Relaxed crystal structures

Rb2Na3InO4 (Pnnm), relaxed in r2SCAN+rVV10:
{"group": "Pnnm", "cell": {"a": 9.536, "b": 9.727, "c": 7.399}, "sites": [["Rb", "4e", 0, 0, 0.2451], ["Rb", "4g", 0.2659, 0.2578, 0], ["Na", "4g", 0.2637, 0.9178, 0], ["Na", "8h", 0.0181, 0.353, 0.2498], ["In", "4g", 0.2231, 0.6272, 0], ["O", "4g", 0.0619, 0.7745, 0], ["O", "4g", 0.4184, 0.7247, 0], ["O", "8h", 0.1929, 0.5171, 0.2355]]}

In2O3 (R-3c), relaxed in r2SCAN+rVV10:
{"group": "R-3c", "cell": {"a": 5.497, "c": 14.488}, "sites": [["In", "12c", 0, 0, 0.3574], ["O", "18e", 0.2963, 0, 0.25]]}

Na2O2 (P-62m), relaxed in r2SCAN+rVV10:
{"group": "P-62m", "cell": {"a": 6.13, "c": 4.412}, "sites": [["Na", "3f", 0.2995, 0, 0], ["Na", "3g", 0.6339, 0, 0.5], ["O", "2e", 0, 0, 0.3282], ["O", "4h", "1/3", "2/3", 0.174]]}

RbInO2 (P3121), relaxed in r2SCAN+rVV10:
{"group": "P3_121", "cell": {"a": 6.22, "c": 7.041}, "sites": [["Rb", "3b", 0.3393, 0, "5/6"], ["In", "3a", 0.4355, 0, "1/3"], ["O", "6c", 0.4247, 0.2866, 0.2049]]}

RbInO2 (I-42d), relaxed in r2SCAN+rVV10:
{"group": "I-42d", "cell": {"a": 6.181, "c": 7.849}, "sites": [["In", "4a", 0, 0, 0], ["Rb", "4b", 0, 0, 0.5], ["O", "8d", 0.1515, 0.25, 0.125]]}

In2O3 (Pbcn), relaxed in r2SCAN+rVV10:
{"group": "Pbcn", "cell": {"a": 7.95, "b": 5.502, "c": 5.595}, "sites": [["In", "8d", 0.1149, 0.7525, 0.029], ["O", "8d", 0.8493, 0.6097, 0.1046], ["O", "4c", 0, 0.043, 0.25]]}

Rb4(O2)3 (P1), relaxed in r2SCAN+rVV10:
{"group": "P1", "cell": {"a": 7.742, "b": 7.821, "c": 7.917, "alpha": 109.74, "beta": 109.47, "gamma": 106.95}, "sites": [["Rb", "1a", 0, 0, 0], ["Rb", "1a", 0.0077, 0.9872, 0.4968], ["Rb", "1a", 0.1174, 0.6059, 0.7306], ["Rb", "1a", 0.4061, 0.5, 0.1326], ["Rb", "1a", 0.4775, 0.8753, 0.589], ["Rb", "1a", 0.5071, 0.3998, 0.6274], ["Rb", "1a", 0.6147, 0.103, 0.2241], ["Rb", "1a", 0.8805, 0.4715, 0.0905], ["O", "1a", 0.0045, 0.2763, 0.8187], ["O", "1a", 0.0691, 0.2921, 0.3787], ["O", "1a", 0.1962, 0.4356, 0.3546], ["O", "1a", 0.2338, 0.8049, 0.1784], ["O", "1a", 0.2898, 0.0016, 0.3202], ["O", "1a", 0.3072, 0.0262, 0.8518], ["O", "1a", 0.4519, 0.1911, 0.8677], ["O", "1a", 0.5773, 0.7808, 0.9044], ["O", "1a", 0.6884, 0.7377, 0.0491], ["O", "1a", 0.7551, 0.6913, 0.5535], ["O", "1a", 0.7672, 0.5384, 0.4131], ["O", "1a", 0.8133, 0.2282, 0.6729]]}

In2O3 (Pbca), relaxed in r2SCAN+rVV10:
{"group": "Pbca", "cell": {"a": 15.9, "b": 5.502, "c": 5.68}, "sites": [["In", "8c", 0.9295, 0.5, 0.7961], ["In", "8c", 0.818, 0.9975, 0.7419], ["O", "8c", 0.9476, 0.1467, 0.6584], ["O", "8c", 0.8753, 0.7943, 0.0233], ["O", "8c", 0.7982, 0.359, 0.8774]]}

In2O3 (Pna21), relaxed in r2SCAN+rVV10:
{"group": "Pna2_1", "cell": {"a": 5.598, "b": 9.497, "c": 10.058}, "sites": [["In", "4a", 0.6841, 0.8367, 0], ["In", "4a", 0.1894, 0.3455, 0.7778], ["In", "4a", 0.8078, 0.6436, 0.6871], ["In", "4a", 0.6788, 0.4718, 0.9922], ["O", "4a", 0.3415, 0.8416, 0.8926], ["O", "4a", 0.0247, 0.482, 0.6267], ["O", "4a", 0.4602, 0.667, 0.6373], ["O", "4a", 0.5227, 0.6736, 0.1211], ["O", "4a", 0.8488, 0.3315, 0.8646], ["O", "4a", 0.3428, 0.4953, 0.9042]]}
